Relaxed structures from a DFT study of the reaction N-H* + HfCp(NMe2)3 → N-Hf(C5H5)(NMe2)2* + HNMe2 (first ligand exchange) on β-Si3N4(0001) with 6.0 NH2 and 6.0 NH per nm²

They can include metastable forms and reference structures, such as a clean host or a free molecule. Learned potentials proposed many of the starting structures, and made any amorphous part.

A slab (C11H68HfN72Si45), relaxed in r2SCAN+rVV10 with the first 60 atoms held:
197
Lattice="13.1581 0 0 -6.5791 11.3953 0 0 0 30" pbc="T T F"
H 10.907 0.976 6
H 6.859 1.361 6
H 1.971 1.461 6
H 4.328 4.775 6
H 0.28 5.159 6
H 8.55 5.26 6
H -2.251 8.573 6
H 6.859 8.958 6
H 1.971 9.058 6
H 4.546 1.866 6.36
H -0.657 2.727 6.36
H 9.269 3.005 6.359
H -2.033 5.664 6.36
H 5.922 6.525 6.36
H 2.689 6.803 6.359
H 4.546 9.463 6.36
H -0.657 10.323 6.36
H -3.89 10.602 6.359
N 8.772 0 7.197
Si 10.487 0.212 7.197
Si 7.731 1.379 7.197
Si 1.52 2.207 7.197
N -0.203 2.392 7.197
N 4.609 2.426 7.197
N 8.752 2.779 7.197
N 2.193 3.798 7.197
Si 3.908 4.011 7.197
Si 1.152 5.177 7.197
Si 8.099 6.006 7.197
N -1.97 6.225 7.197
N 6.376 6.191 7.197
N 2.173 6.577 7.197
N -4.386 7.597 7.197
Si -2.672 7.809 7.197
Si 7.731 8.975 7.197
Si 1.52 9.804 7.197
N -0.203 9.989 7.197
N 4.609 10.023 7.197
N -4.406 10.375 7.197
N 4.386 0 8.649
N 10.985 1.02 8.649
N 1.97 1.372 8.649
N 6.783 1.406 8.649
Si 5.059 1.591 8.649
Si -1.152 2.42 8.649
Si 9.251 3.586 8.649
N -2.193 3.799 8.649
N 4.406 4.818 8.649
N 0.203 5.205 8.649
N 8.549 5.171 8.649
Si -1.52 5.389 8.649
Si 5.427 6.218 8.649
Si 2.672 7.384 8.649
N 4.386 7.597 8.649
N -2.173 8.617 8.649
N 1.97 8.969 8.649
N 6.782 9.003 8.649
Si 5.059 9.188 8.649
Si -1.152 10.017 8.649
Si -3.908 11.183 8.649
N 8.772 -0.001 10.134
Si 10.493 0.2 10.103
Si 7.738 1.39 10.102
Si 1.506 2.207 10.102
N -0.219 2.39 10.094
N 4.617 2.413 10.094
N 8.76 2.792 10.094
N 2.193 3.798 10.13
Si 3.914 3.999 10.101
Si 1.159 5.189 10.101
Si 8.085 6.006 10.102
N -1.963 6.212 10.094
N 6.36 6.191 10.095
N 2.18 6.591 10.095
N -4.386 7.597 10.133
Si -2.664 7.798 10.102
Si 7.738 8.987 10.101
Si 1.506 9.803 10.104
N -0.219 9.988 10.095
N 4.616 10.009 10.095
N -4.398 10.388 10.094
N 4.387 0 11.647
N 10.99 1.001 11.558
N 1.953 1.374 11.555
N 6.795 1.424 11.556
Si 5.075 1.587 11.554
Si -1.162 2.407 11.556
Si 9.248 3.602 11.555
N -2.192 3.798 11.646
N 4.412 4.801 11.556
N 0.214 5.219 11.553
N 8.53 5.174 11.556
Si -1.505 5.384 11.554
Si 5.416 6.207 11.556
Si 2.665 7.398 11.558
N -2.165 8.599 11.558
N 1.948 8.971 11.562
N 6.793 9.017 11.555
Si 5.073 9.183 11.557
Si -1.162 10.006 11.557
Si -3.911 11.198 11.554
N 4.384 7.596 11.651
N -0.156 2.418 12.936
N 4.556 2.449 12.935
N 8.76 2.726 12.938
N -2.024 6.247 12.935
N 6.42 6.218 12.939
N 2.179 6.51 12.938
N -0.158 10.03 12.942
N 4.554 10.047 12.938
N -4.402 10.32 12.936
Si 10.477 0.229 13.024
Si 7.724 1.37 13.02
Si 1.537 2.205 13.018
Si 3.895 4.022 13.015
Si 1.139 5.15 13.017
Si 8.115 6.006 13.02
Si -2.682 7.821 13.019
Si 7.725 8.959 13.015
Si 1.538 9.812 13.025
N 8.77 0.006 13.192
N 2.194 3.794 13.179
N -4.386 7.595 13.184
H 4.13 1.816 13.612
H 9.518 2.678 13.619
H -0.488 3.103 13.617
H -2.45 5.613 13.612
H 2.951 6.44 13.601
H 6.084 6.899 13.62
H 4.136 9.417 13.622
H -3.648 10.278 13.62
H -0.493 10.724 13.61
N 10.93 1.128 14.428
N 6.707 1.323 14.417
N 2.099 1.376 14.428
N 4.338 4.921 14.431
N 0.124 5.062 14.408
N 8.676 5.175 14.428
H 1.808 7.977 14.442
N -2.236 8.722 14.427
N 2.088 8.949 14.418
N 6.72 8.891 14.418
H 11.91 1.346 14.54
H 6.027 2.065 14.504
H -0.566 5.792 14.516
H -1.259 8.952 14.54
H 6.05 9.638 14.541
H 1.784 0.426 14.565
H 8.373 4.222 14.563
H 5.322 5.117 14.553
H 10.523 0.793 15.29
H 7.192 1.163 15.288
H 2.024 1.916 15.28
H 3.929 4.551 15.28
H 0.619 4.907 15.277
H 8.618 5.71 15.283
H -2.648 8.395 15.289
H 7.211 8.691 15.278
H 1.919 9.394 15.313
H 8.704 0.034 16.128
H 2.824 6.564 16.103
H -0.136 10.376 16.1
H 0.304 7.488 16.179
H 4.148 8.533 16.291
H 5.389 9.655 16.846
C 2.157 6.529 16.954
C 0.828 7.014 16.996
H 5.597 7.913 17.104
C 4.854 8.728 17.104
C -0.026 10.248 17.188
C 2.126 11.27 17.219
H -0.624 9.387 17.49
H 3.162 11.174 17.547
N 1.361 10.089 17.583
H 8.283 0.782 17.68
H -0.47 11.14 17.655
C 2.464 5.994 18.229
C 0.315 6.78 18.29
N 4.186 8.863 18.382
H 3.409 5.559 18.521
H -0.671 7.043 18.645
Hf 2.194 8.499 18.568
C 1.328 6.152 19.056
H 5.643 10.159 19.19
C 5.128 9.214 19.423
H 5.909 8.446 19.542
H 1.241 5.848 20.088
H 0.846 10.781 20.206
H 4.618 9.335 20.379
N 1.893 8.994 20.52
C 1.163 10.137 21.027
H 2.925 7.299 21.226
C 2.328 8.135 21.601
H 0.267 9.832 21.59
H 1.783 10.735 21.711
H 1.48 7.716 22.167
H 2.956 8.684 22.317

A slab (C11H68HfN72Si45), relaxed in r2SCAN+rVV10 with the first 60 atoms held:
197
Lattice="13.1581 0 0 -6.5791 11.3953 0 0 0 30" pbc="T T F"
H 10.907 0.976 6
H 6.859 1.361 6
H 1.971 1.461 6
H 4.328 4.775 6
H 0.28 5.159 6
H 8.55 5.26 6
H -2.251 8.573 6
H 6.859 8.958 6
H 1.971 9.058 6
H 4.546 1.866 6.36
H -0.657 2.727 6.36
H 9.269 3.005 6.359
H -2.033 5.664 6.36
H 5.922 6.525 6.36
H 2.689 6.803 6.359
H 4.546 9.463 6.36
H -0.657 10.323 6.36
H -3.89 10.602 6.359
N 8.772 0 7.197
Si 10.487 0.212 7.197
Si 7.731 1.379 7.197
Si 1.52 2.207 7.197
N -0.203 2.392 7.197
N 4.609 2.426 7.197
N 8.752 2.779 7.197
N 2.193 3.798 7.197
Si 3.908 4.011 7.197
Si 1.152 5.177 7.197
Si 8.099 6.006 7.197
N -1.97 6.225 7.197
N 6.376 6.191 7.197
N 2.173 6.577 7.197
N -4.386 7.597 7.197
Si -2.672 7.809 7.197
Si 7.731 8.975 7.197
Si 1.52 9.804 7.197
N -0.203 9.989 7.197
N 4.609 10.023 7.197
N -4.406 10.375 7.197
N 4.386 0 8.649
N 10.985 1.02 8.649
N 1.97 1.372 8.649
N 6.783 1.406 8.649
Si 5.059 1.591 8.649
Si -1.152 2.42 8.649
Si 9.251 3.586 8.649
N -2.193 3.799 8.649
N 4.406 4.818 8.649
N 0.203 5.205 8.649
N 8.549 5.171 8.649
Si -1.52 5.389 8.649
Si 5.427 6.218 8.649
Si 2.672 7.384 8.649
N 4.386 7.597 8.649
N -2.173 8.617 8.649
N 1.97 8.969 8.649
N 6.782 9.003 8.649
Si 5.059 9.188 8.649
Si -1.152 10.017 8.649
Si -3.908 11.183 8.649
N 8.772 -0.001 10.131
Si 10.493 0.201 10.101
Si 7.739 1.39 10.102
Si 1.507 2.208 10.101
N -0.219 2.392 10.095
N 4.617 2.413 10.094
N 8.76 2.792 10.095
N 2.193 3.799 10.13
Si 3.914 3.999 10.101
Si 1.159 5.189 10.102
Si 8.085 6.007 10.101
N -1.962 6.211 10.094
N 6.36 6.192 10.094
N 2.181 6.591 10.095
N -4.386 7.597 10.132
Si -2.665 7.797 10.102
Si 7.738 8.987 10.102
Si 1.506 9.804 10.102
N -0.219 9.987 10.096
N 4.617 10.01 10.095
N -4.398 10.388 10.095
N 10.989 1.006 11.554
N 1.956 1.377 11.554
N 6.794 1.418 11.555
Si 5.075 1.585 11.555
Si -1.161 2.409 11.558
Si 9.246 3.603 11.557
N 4.411 4.802 11.555
N 0.216 5.22 11.556
N 8.53 5.176 11.556
Si -1.504 5.387 11.556
Si 5.415 6.208 11.554
Si 2.666 7.398 11.558
N 4.384 7.598 11.65
N -2.169 8.599 11.558
N 1.952 8.971 11.556
N 6.794 9.017 11.556
Si 5.075 9.185 11.557
Si -1.162 10.003 11.559
Si -3.912 11.198 11.556
N -2.192 3.799 11.653
N -2.192 11.393 11.651
N -0.154 2.412 12.941
N 4.566 2.452 12.936
N 8.752 2.723 12.936
N 6.418 6.22 12.936
N -2.026 6.251 12.937
N 2.176 6.519 12.943
N -0.156 10.011 12.942
N 4.564 10.053 12.937
N -4.41 10.325 12.939
Si 10.474 0.229 13.014
Si 7.721 1.363 13.019
Si 1.543 2.208 13.017
Si 3.901 4.024 13.017
Si 1.143 5.155 13.021
Si 8.111 6.008 13.019
Si -2.687 7.826 13.02
Si 7.719 8.962 13.021
Si 1.541 9.807 13.017
N 8.771 0.002 13.181
N 2.197 3.798 13.18
N 8.768 7.599 13.185
H 4.15 1.82 13.62
H 9.504 2.683 13.623
H -0.484 3.098 13.621
H -2.466 5.614 13.602
H 2.944 6.459 13.612
H 6.076 6.893 13.621
H 4.144 9.422 13.62
H -3.655 10.287 13.623
H -0.496 10.69 13.623
N 10.919 1.128 14.429
N 6.722 1.29 14.428
N 2.121 1.388 14.427
N 4.347 4.921 14.427
N 0.116 5.076 14.406
N 8.674 5.172 14.417
N -2.249 8.723 14.43
N 6.721 8.89 14.429
N 2.123 8.976 14.416
H 11.908 1.303 14.547
H -0.567 5.816 14.493
H 1.844 8.011 14.525
H 1.801 0.444 14.586
H 6.058 2.039 14.567
H 8.368 4.221 14.56
H 5.329 5.118 14.558
H -1.274 8.931 14.588
H 6.055 9.635 14.577
H 10.517 0.745 15.276
H 7.22 1.075 15.28
H 2.064 1.947 15.268
H 3.921 4.586 15.28
H 0.567 4.899 15.295
H 8.67 5.695 15.281
H -2.725 8.458 15.28
H 7.205 8.646 15.282
H 2.031 9.487 15.283
H 10.842 3.562 16.002
H 0.39 7.552 16.099
H 2.342 6.027 16.19
H -2.129 6.21 16.226
H 0.451 1.168 16.599
H 11.993 1.818 16.866
C 10.704 4.124 16.916
C -2.363 5.528 17.032
C 2.117 5.808 17.246
C 0.359 7.403 17.189
C -0.228 1.576 17.362
H 2.389 4.766 17.434
H -0.643 7.658 17.534
N 0.719 6.05 17.557
H 1.056 8.129 17.635
H 2.353 2.096 17.856
H 2.782 6.444 17.851
N 0.334 2.74 18.016
H -0.416 0.764 18.083
C 10.409 3.601 18.199
Hf -0.438 4.602 18.42
C -2.595 5.876 18.384
H 10.293 2.556 18.45
C 1.612 2.387 18.617
H -2.579 6.871 18.803
C 10.32 4.681 19.107
H 2.023 3.221 19.189
H 1.507 1.533 19.304
H 10.114 4.611 20.165
H 1.107 6.689 20.23
N 0.17 4.823 20.358
H -0.678 2.963 20.85
C 0.798 5.964 20.984
C -0.219 3.83 21.336
H 1.69 5.665 21.557
H 0.123 6.472 21.692
H 0.65 3.463 21.904
H -0.94 4.225 22.069

A slab (C11H68HfN72Si45), relaxed in r2SCAN+rVV10 with the first 60 atoms held:
197
Lattice="13.1581 0 0 -6.5791 11.3953 0 0 0 30" pbc="T T F"
H 10.907 0.976 6
H 6.859 1.361 6
H 1.971 1.461 6
H 4.328 4.775 6
H 0.28 5.159 6
H 8.55 5.26 6
H -2.251 8.573 6
H 6.859 8.958 6
H 1.971 9.058 6
H 4.546 1.866 6.36
H -0.657 2.727 6.36
H 9.269 3.005 6.359
H -2.033 5.664 6.36
H 5.922 6.525 6.36
H 2.689 6.803 6.359
H 4.546 9.463 6.36
H -0.657 10.323 6.36
H -3.89 10.602 6.359
N 8.772 0 7.197
Si 10.487 0.212 7.197
Si 7.731 1.379 7.197
Si 1.52 2.207 7.197
N -0.203 2.392 7.197
N 4.609 2.426 7.197
N 8.752 2.779 7.197
N 2.193 3.798 7.197
Si 3.908 4.011 7.197
Si 1.152 5.177 7.197
Si 8.099 6.006 7.197
N -1.97 6.225 7.197
N 6.376 6.191 7.197
N 2.173 6.577 7.197
N -4.386 7.597 7.197
Si -2.672 7.809 7.197
Si 7.731 8.975 7.197
Si 1.52 9.804 7.197
N -0.203 9.989 7.197
N 4.609 10.023 7.197
N -4.406 10.375 7.197
N 4.386 0 8.649
N 10.985 1.02 8.649
N 1.97 1.372 8.649
N 6.783 1.406 8.649
Si 5.059 1.591 8.649
Si -1.152 2.42 8.649
Si 9.251 3.586 8.649
N -2.193 3.799 8.649
N 4.406 4.818 8.649
N 0.203 5.205 8.649
N 8.549 5.171 8.649
Si -1.52 5.389 8.649
Si 5.427 6.218 8.649
Si 2.672 7.384 8.649
N 4.386 7.597 8.649
N -2.173 8.617 8.649
N 1.97 8.969 8.649
N 6.782 9.003 8.649
Si 5.059 9.188 8.649
Si -1.152 10.017 8.649
Si -3.908 11.183 8.649
N 8.772 -0.001 10.132
Si 10.492 0.2 10.101
Si 7.739 1.39 10.101
Si 1.506 2.208 10.102
N -0.218 2.392 10.094
N 4.616 2.412 10.092
N 8.76 2.792 10.094
N 2.193 3.798 10.131
Si 3.914 3.998 10.101
Si 1.16 5.189 10.102
Si 8.085 6.007 10.101
N -1.961 6.212 10.095
N 6.36 6.191 10.095
N 2.181 6.592 10.095
N -4.386 7.598 10.132
Si -2.664 7.798 10.102
Si 7.737 8.987 10.102
Si 1.505 9.803 10.103
N -0.219 9.988 10.095
N 4.617 10.009 10.095
N -4.4 10.389 10.094
N 10.988 1.005 11.553
N 1.95 1.375 11.556
N 6.794 1.421 11.554
Si 5.074 1.583 11.551
Si -1.163 2.409 11.555
Si 9.249 3.604 11.553
N -2.191 3.8 11.648
N 4.412 4.797 11.556
N 0.217 5.219 11.558
N 8.534 5.177 11.554
Si -1.502 5.387 11.558
Si 5.415 6.204 11.558
Si 2.666 7.4 11.558
N -2.166 8.599 11.558
N 1.949 8.973 11.561
N 6.793 9.016 11.557
Si 5.074 9.185 11.558
Si -1.163 10.005 11.557
Si -3.914 11.198 11.556
N -2.195 11.393 11.645
N 4.386 7.597 11.655
N -0.158 2.414 12.937
N 4.557 2.443 12.931
N 8.756 2.729 12.934
N 6.426 6.218 12.937
N -2.014 6.253 12.94
N 2.182 6.513 12.939
N -0.159 10.028 12.942
N 4.561 10.056 12.939
N -4.407 10.321 12.938
Si 10.473 0.235 13.017
Si 7.721 1.372 13.017
Si 1.536 2.205 13.021
Si 3.9 4.016 13.018
Si 1.145 5.155 13.02
Si 8.12 6.006 13.019
Si -2.681 7.825 13.021
Si 7.724 8.958 13.018
Si 1.536 9.813 13.024
N 8.769 0.007 13.186
N 2.193 3.794 13.185
N -4.386 7.597 13.186
H 4.148 1.81 13.618
H 9.512 2.685 13.616
H -0.504 3.084 13.623
H -2.428 5.618 13.623
H 2.958 6.438 13.598
H 6.082 6.884 13.627
H 4.124 9.426 13.613
H -3.651 10.277 13.621
H -0.496 10.714 13.617
N 10.905 1.142 14.422
N 6.719 1.324 14.424
N 2.095 1.375 14.43
N 4.35 4.911 14.412
N 0.148 5.087 14.43
N 8.685 5.174 14.425
N -2.242 8.733 14.425
N 6.719 8.898 14.431
N 2.102 8.954 14.41
H 6.051 2.075 14.533
H 1.82 7.983 14.453
H -1.266 8.962 14.54
H 1.783 0.426 14.578
H 11.884 1.329 14.586
H 8.364 4.226 14.563
H 5.321 5.137 14.566
H -0.518 5.828 14.592
H 6.072 9.666 14.552
H 10.436 0.842 15.265
H 7.225 1.158 15.282
H 2.073 1.916 15.282
H 3.87 4.704 15.275
H 0.612 4.795 15.277
H 8.627 5.711 15.279
H -2.65 8.404 15.288
H 7.233 8.717 15.283
H 1.98 9.4 15.311
H 4.242 7.834 15.628
H 2.019 6.504 16.279
H 0.72 10.795 16.397
C 4.092 7.271 16.538
H -0.084 8.429 16.452
H 4.362 10.202 16.502
C 2.916 6.557 16.88
H 11.278 0.333 17.329
H 5.945 10.473 17.254
C 4.862 10.64 17.374
C 1.124 10.673 17.415
C 0.21 8.478 17.513
H 2.032 11.276 17.504
C 5.029 7.089 17.578
H 6.019 7.519 17.621
N 1.398 9.284 17.712
H 0.365 7.454 17.862
C 3.124 5.944 18.135
H -0.648 8.885 18.07
H 0.37 11.096 18.099
Hf 3.116 8.47 18.501
C 4.43 6.284 18.574
N 4.349 10.085 18.609
H 2.407 5.347 18.681
H 4.89 5.982 19.502
H 6.077 10.527 19.747
H 11.392 0.368 19.804
C 4.986 10.678 19.763
H 1.875 10.102 20.345
N 2.629 8.128 20.451
H 4.6 10.235 20.682
H 3.185 6.169 20.959
C 1.918 9.255 21.037
H 0.883 8.991 21.3
C 2.693 7.037 21.393
H 1.687 6.729 21.718
H 2.413 9.605 21.955
H 3.246 7.321 22.301

A slab (C11H68HfN72Si45), relaxed in r2SCAN+rVV10 with the first 60 atoms held:
197
Lattice="13.1581 0 0 -6.5791 11.3953 0 0 0 30" pbc="T T F"
H 10.907 0.976 6
H 6.859 1.361 6
H 1.971 1.461 6
H 4.328 4.775 6
H 0.28 5.159 6
H 8.55 5.26 6
H -2.251 8.573 6
H 6.859 8.958 6
H 1.971 9.058 6
H 4.546 1.866 6.36
H -0.657 2.727 6.36
H 9.268 3.005 6.359
H -2.033 5.664 6.36
H 5.922 6.525 6.36
H 2.69 6.803 6.359
H 4.546 9.463 6.36
H -0.657 10.323 6.36
H -3.89 10.602 6.359
N 8.772 0 7.197
Si 10.487 0.212 7.197
Si 7.731 1.378 7.197
Si 1.52 2.207 7.197
N -0.203 2.392 7.197
N 4.609 2.426 7.197
N 8.752 2.779 7.197
N 2.193 3.798 7.197
Si 3.908 4.011 7.197
Si 1.152 5.177 7.197
Si 8.099 6.006 7.197
N -1.97 6.225 7.197
N 6.376 6.19 7.197
N 2.173 6.577 7.197
N -4.386 7.597 7.197
Si -2.672 7.809 7.197
Si 7.731 8.975 7.197
Si 1.52 9.804 7.197
N -0.203 9.989 7.197
N 4.609 10.023 7.197
N -4.406 10.375 7.197
N 4.386 0 8.649
N 10.985 1.02 8.649
N 1.97 1.372 8.649
N 6.782 1.406 8.649
Si 5.059 1.591 8.649
Si -1.152 2.42 8.649
Si 9.251 3.586 8.649
N -2.193 3.798 8.649
N 4.406 4.818 8.649
N 0.203 5.205 8.649
N 8.549 5.171 8.649
Si -1.52 5.39 8.649
Si 5.427 6.218 8.649
Si 2.672 7.384 8.649
N 4.386 7.597 8.649
N -2.173 8.617 8.649
N 1.97 8.969 8.649
N 6.782 9.003 8.649
Si 5.059 9.188 8.649
Si -1.152 10.017 8.649
Si -3.908 11.183 8.649
N 8.772 0 10.13
Si 10.493 0.2 10.102
Si 7.738 1.391 10.102
Si 1.506 2.208 10.102
N -0.219 2.392 10.095
N 4.617 2.414 10.095
N 8.759 2.793 10.094
N 2.193 3.798 10.132
Si 3.914 3.999 10.103
Si 1.159 5.189 10.102
Si 8.085 6.006 10.102
N -1.963 6.211 10.095
N 6.36 6.19 10.095
N 2.181 6.591 10.095
N -4.386 7.597 10.133
Si -2.665 7.797 10.102
Si 7.738 8.988 10.102
Si 1.505 9.805 10.102
N -0.22 9.989 10.095
N 4.617 10.01 10.094
N -4.398 10.389 10.095
N 10.99 1.001 11.556
N 1.953 1.376 11.557
N 6.796 1.422 11.556
Si 5.078 1.588 11.557
Si -1.164 2.406 11.557
Si 9.245 3.6 11.557
N 10.965 3.797 11.65
N 4.41 4.803 11.557
N 0.215 5.217 11.557
N 8.53 5.175 11.557
Si -1.505 5.383 11.556
Si 5.414 6.208 11.556
Si 2.665 7.403 11.557
N 4.384 7.598 11.65
N -2.168 8.599 11.557
N 1.95 8.974 11.555
N 6.795 9.017 11.557
Si 5.074 9.186 11.556
Si -1.162 10.005 11.557
Si -3.909 11.199 11.556
N 4.388 0.001 11.65
N -0.155 2.42 12.937
N 4.56 2.455 12.936
N 8.752 2.726 12.939
N -2.02 6.247 12.938
N 6.419 6.221 12.939
N 2.172 6.521 12.937
N -0.158 10.015 12.939
N 4.564 10.05 12.939
N -4.401 10.321 12.939
Si 10.475 0.227 13.022
Si 7.723 1.362 13.022
Si 1.539 2.209 13.02
Si 3.896 4.027 13.02
Si 1.143 5.16 13.02
Si 8.113 6.008 13.018
Si -2.682 7.821 13.018
Si 7.726 8.961 13.018
Si 1.538 9.807 13.022
N 8.772 0.001 13.179
N 2.192 3.798 13.189
N -4.386 7.596 13.185
H 4.153 1.821 13.623
H 9.515 2.673 13.614
H -0.499 3.09 13.623
H -2.437 5.613 13.62
H 2.924 6.486 13.624
H 6.079 6.899 13.621
H 4.136 9.415 13.613
H -3.644 10.276 13.62
H -0.492 10.704 13.613
N 10.917 1.128 14.42
N 6.72 1.295 14.419
N 2.097 1.375 14.432
N 4.339 4.926 14.432
N 0.143 5.094 14.432
N 8.669 5.171 14.427
N -2.234 8.719 14.426
N 6.723 8.9 14.427
N 2.1 8.974 14.419
H 8.351 4.22 14.546
H -1.25 8.921 14.54
H 6.058 9.653 14.543
H 1.78 0.424 14.56
H 11.895 1.327 14.565
H 6.061 2.045 14.565
H 5.321 5.126 14.562
H -0.523 5.843 14.56
H 1.779 8.029 14.567
H 10.433 0.896 15.281
H 7.158 0.987 15.281
H 2.012 1.91 15.285
H 3.915 4.589 15.285
H 0.648 4.898 15.285
H 8.586 5.7 15.285
H -2.644 8.38 15.286
H 7.222 8.711 15.285
H 2.148 9.509 15.279
H 9.893 3.081 16.026
H 4.331 8.92 16.019
H -1.046 10.795 15.996
H 8.27 2.588 16.52
H 0.208 9.655 16.497
H 4.692 10.561 16.567
H 5.455 1.61 16.924
C 9.288 2.749 16.88
H 2.437 7.738 16.889
C 4.323 9.586 16.891
C -0.455 10.447 16.853
H 11.843 1.922 16.953
N 6.886 0.146 17.431
N 2.985 9.697 17.448
N 9.829 1.532 17.461
H 9.274 3.575 17.611
H 5.033 9.17 17.626
H -1.16 10.012 17.581
C 5.999 1.232 17.801
C 11.217 1.721 17.835
C 2.471 8.382 17.78
H 6.555 2.071 18.227
H 1.456 8.44 18.18
H 11.62 0.831 18.328
Hf 2.168 11.389 18.262
H 5.245 0.917 18.541
H 11.344 2.573 18.523
H 3.101 7.871 18.526
C 9.493 0.914 20.522
C 8.083 1.033 20.498
H 10.195 1.733 20.527
H 7.526 1.957 20.493
H 1.936 9.127 20.509
C 2.023 10.202 20.509
H 4.231 10.513 20.53
H -0.097 10.88 20.472
C 3.236 10.935 20.524
C 0.954 11.124 20.494

A slab (C9H61HfN71Si45), relaxed in r2SCAN+rVV10 with the first 60 atoms held:
187
Lattice="13.1581 0 0 -6.5791 11.3953 0 0 0 30" pbc="T T F"
H 10.907 0.976 6
H 6.859 1.361 6
H 1.971 1.461 6
H 4.328 4.775 6
H 0.28 5.159 6
H 8.55 5.26 6
H -2.251 8.573 6
H 6.859 8.958 6
H 1.971 9.058 6
H 4.546 1.866 6.36
H -0.657 2.727 6.36
H 9.269 3.005 6.359
H -2.033 5.664 6.36
H 5.922 6.525 6.36
H 2.689 6.803 6.359
H 4.546 9.463 6.36
H -0.657 10.323 6.36
H -3.89 10.602 6.359
N 8.772 0 7.197
Si 10.487 0.212 7.197
Si 7.731 1.379 7.197
Si 1.52 2.207 7.197
N -0.203 2.392 7.197
N 4.609 2.426 7.197
N 8.752 2.779 7.197
N 2.193 3.798 7.197
Si 3.908 4.011 7.197
Si 1.152 5.177 7.197
Si 8.099 6.006 7.197
N -1.97 6.225 7.197
N 6.376 6.191 7.197
N 2.173 6.577 7.197
N -4.386 7.597 7.197
Si -2.672 7.809 7.197
Si 7.731 8.975 7.197
Si 1.52 9.804 7.197
N -0.203 9.989 7.197
N 4.609 10.023 7.197
N -4.406 10.375 7.197
N 4.386 0 8.649
N 10.985 1.02 8.649
N 1.97 1.372 8.649
N 6.783 1.406 8.649
Si 5.059 1.591 8.649
Si -1.152 2.42 8.649
Si 9.251 3.586 8.649
N -2.193 3.799 8.649
N 4.406 4.818 8.649
N 0.203 5.205 8.649
N 8.549 5.171 8.649
Si -1.52 5.389 8.649
Si 5.427 6.218 8.649
Si 2.672 7.384 8.649
N 4.386 7.597 8.649
N -2.173 8.617 8.649
N 1.97 8.969 8.649
N 6.782 9.003 8.649
Si 5.059 9.188 8.649
Si -1.152 10.017 8.649
Si -3.908 11.183 8.649
N 8.773 0.001 10.13
Si 10.493 0.202 10.1
Si 7.738 1.391 10.102
Si 1.506 2.211 10.098
N -0.219 2.397 10.095
N 4.616 2.413 10.093
N 8.761 2.793 10.095
N 2.191 3.8 10.13
Si 3.913 3.999 10.102
Si 1.156 5.19 10.114
Si 8.084 6.006 10.101
N -1.956 6.21 10.099
N 6.36 6.192 10.094
N 2.178 6.592 10.095
N -4.384 7.596 10.132
Si -2.663 7.795 10.101
Si 7.738 8.985 10.101
Si 1.505 9.805 10.099
N -0.219 9.989 10.093
N 4.618 10.012 10.094
N -4.399 10.386 10.091
N 1.949 1.374 11.545
Si -3.915 11.198 11.55
N 4.382 -0.001 11.641
N 10.992 1.007 11.554
N 6.794 1.421 11.554
Si 5.073 1.585 11.554
Si -1.161 2.414 11.557
Si 9.248 3.605 11.555
N 4.416 4.797 11.555
N 0.225 5.225 11.586
N 8.53 5.177 11.557
Si -1.493 5.389 11.564
Si 5.412 6.206 11.554
Si 2.666 7.401 11.555
N 4.386 7.598 11.643
N -2.165 8.595 11.556
N 1.95 8.975 11.554
N 6.794 9.015 11.556
Si 5.074 9.183 11.554
Si -1.167 10.007 11.552
N -2.191 3.804 11.656
N -0.15 2.427 12.938
N 4.568 2.445 12.938
N 8.755 2.725 12.935
N 6.416 6.22 12.937
N 2.193 6.523 12.938
N -0.162 10.027 12.931
N 4.557 10.049 12.936
N -4.404 10.316 12.929
Si 10.472 0.227 13.01
Si 7.719 1.367 13.018
Si 1.55 2.207 13.009
Si 3.907 4.018 13.021
Si 8.106 6.008 13.018
N -2.022 6.248 12.954
Si -2.687 7.83 13.019
Si 7.72 8.959 13.019
Si 1.53 9.816 13.008
Si 1.165 5.161 13.068
N 8.77 0.006 13.177
N 2.205 3.792 13.172
N 8.769 7.595 13.19
H 4.139 1.82 13.621
H 9.51 2.68 13.619
H -0.502 3.074 13.639
H -2.499 5.607 13.589
H 2.961 6.487 13.607
H 6.068 6.885 13.626
H 4.138 9.416 13.616
H -3.647 10.28 13.611
H -0.501 10.704 13.613
N 10.926 1.126 14.423
N 6.726 1.296 14.429
N 2.117 1.372 14.403
N 4.34 4.909 14.433
N 8.661 5.16 14.42
H -0.515 5.872 14.351
N -2.25 8.75 14.414
N 6.722 8.895 14.429
N 2.069 8.976 14.416
H 1.798 0.419 14.512
H 11.919 1.282 14.529
H 8.331 4.211 14.529
N 0.257 5.225 14.538
H 1.71 8.038 14.526
H 6.045 2.029 14.565
H 5.315 5.102 14.606
H -1.275 8.962 14.567
H 6.054 9.64 14.562
H 1.915 1.925 15.23
H 10.534 0.74 15.273
H 7.223 1.085 15.283
H 3.848 4.636 15.274
H 8.578 5.677 15.286
H -2.731 8.522 15.271
H 7.214 8.679 15.285
H 1.984 9.5 15.276
H -2.268 6.355 15.61
H 2.776 6.863 15.695
H 10.501 3.815 16.324
H 0.328 0.877 16.483
C -1.945 5.909 16.535
H -0.992 2.042 16.628
Hf 0.364 4.814 16.558
C 2.87 6.783 16.773
N 0.924 2.856 16.95
C -2.144 4.561 16.916
C -0.023 1.76 17.039
H 3.932 6.596 16.991
H 2.567 1.527 17.125
H 2.618 7.758 17.221
N 2.039 5.721 17.294
H 2.939 3.228 17.439
H -0.878 7.583 17.545
C 2.18 2.456 17.568
C -1.209 6.554 17.552
H -0.177 1.44 18.083
C -1.535 4.376 18.181
H 2.058 2.263 18.646
C -0.96 5.606 18.573
H -1.508 3.457 18.746
C 2.306 5.53 18.708
H 3.36 5.265 18.875
H 1.702 4.72 19.125
H 2.1 6.441 19.292
H -0.423 5.791 19.491
